Relaxed structures: Fm-3m LaBi(100) on P63/mmc Ru(0001)

3 cells of LaBi(100) on 10 of Ru(0001), with [011] along [1-100]; the film is strained by −0.3% and −4.0% in the plane and +0.4% along its normal. The learned potential PET-MAD placed the film on the substrate, for up to three pairs of terminations. DFT then relaxed up to 6 Å on each side of the interface, with the rest of the substrate held and the rest of the film rigid, and the same atoms of each slab alone.

The interface (12 Bi, 12 La and 60 Ru atoms), relaxed in r2SCAN+rVV10:
84
Lattice="0 4.6751 0 -13.4958 0 0 0 0 38.4" pbc="T T F"
Ru -10.796 1.557 7.635
Ru -8.097 1.557 7.635
Ru -5.397 1.557 7.635
Ru -2.698 1.557 7.635
Ru 0.001 1.557 7.635
Ru -12.145 3.895 7.635
Ru -9.446 3.895 7.635
Ru -6.747 3.895 7.635
Ru -4.048 3.895 7.635
Ru -1.349 3.895 7.635
Ru -12.146 0.779 9.688
Ru -9.447 0.779 9.688
Ru -6.748 0.779 9.688
Ru -4.049 0.779 9.688
Ru -1.349 0.779 9.688
Ru -10.796 3.117 9.688
Ru -8.097 3.117 9.688
Ru -5.398 3.117 9.688
Ru -2.699 3.117 9.688
Ru 0 3.117 9.688
Ru -10.797 1.557 11.839
Ru -8.098 1.557 11.839
Ru -5.399 1.557 11.839
Ru -2.7 1.557 11.839
Ru -0.001 1.557 11.839
Ru -12.147 3.895 11.839
Ru -9.448 3.895 11.839
Ru -6.749 3.895 11.839
Ru -4.049 3.895 11.839
Ru -1.35 3.895 11.839
Ru -12.149 0.784 13.99
Ru -9.441 0.779 13.992
Ru -6.755 0.779 13.991
Ru -4.047 0.785 13.989
Ru -1.349 0.783 13.987
Ru -10.797 3.113 13.998
Ru -8.098 3.116 13.998
Ru -5.399 3.114 13.998
Ru -2.697 3.118 14.001
Ru -0.002 3.118 14.002
Ru -10.796 1.546 16.113
Ru -5.4 1.548 16.113
Ru -13.489 1.56 16.136
Ru -8.098 1.559 16.144
Ru -2.707 1.56 16.132
Ru -12.151 3.894 16.095
Ru -9.444 3.887 16.104
Ru -6.751 3.888 16.103
Ru -4.045 3.896 16.091
Ru -1.349 3.897 16.103
Ru -9.47 0.74 18.2
Ru -6.726 0.744 18.199
Ru -12.122 0.755 18.17
Ru -4.069 0.758 18.163
Ru -1.351 0.793 18.181
Ru -10.813 3.094 18.175
Ru -8.095 3.139 18.178
Ru -5.38 3.099 18.176
Ru -2.701 3.142 18.19
Ru -0.002 3.143 18.192
Bi -1.379 4.124 20.617
Bi -10.368 4.217 20.707
Bi -5.896 4.208 20.708
La -12.607 1.834 20.836
La -3.652 1.831 20.831
La -8.131 1.862 20.828
Bi -12.629 1.836 24.13
Bi -8.127 1.838 24.139
Bi -3.624 1.836 24.128
La -10.373 4.176 24.112
La -5.881 4.175 24.111
La -1.379 4.171 24.119
La -12.623 1.837 27.446
La -8.124 1.837 27.446
La -3.626 1.837 27.446
Bi -10.377 4.173 27.406
Bi -5.878 4.173 27.406
Bi -1.379 4.173 27.406
La -10.373 4.181 30.63
La -5.874 4.181 30.63
La -1.376 4.181 30.63
Bi -12.623 1.84 30.757
Bi -8.125 1.84 30.757
Bi -3.626 1.84 30.757

The strained slab of Fm-3m LaBi(100) alone (12 Bi and 12 La atoms), relaxed in r2SCAN+rVV10:
24
Lattice="0 4.6751 0 -13.4958 0 0 0 0 23.04" pbc="T T F"
Bi -10.362 4.152 6.468
Bi -5.863 4.152 6.468
Bi -1.365 4.152 6.468
La -12.611 1.813 6.632
La -8.113 1.813 6.632
La -3.614 1.813 6.632
La -10.362 4.15 9.848
La -5.864 4.15 9.848
La -1.365 4.15 9.848
Bi -12.611 1.812 9.887
Bi -8.113 1.812 9.887
Bi -3.614 1.812 9.887
La -12.608 1.809 13.209
La -8.109 1.809 13.209
La -3.611 1.809 13.209
Bi -10.362 4.145 13.168
Bi -5.863 4.145 13.168
Bi -1.364 4.145 13.168
La -10.358 4.154 16.392
La -5.859 4.154 16.392
La -1.361 4.154 16.392
Bi -12.608 1.813 16.519
Bi -8.11 1.813 16.519
Bi -3.611 1.813 16.519
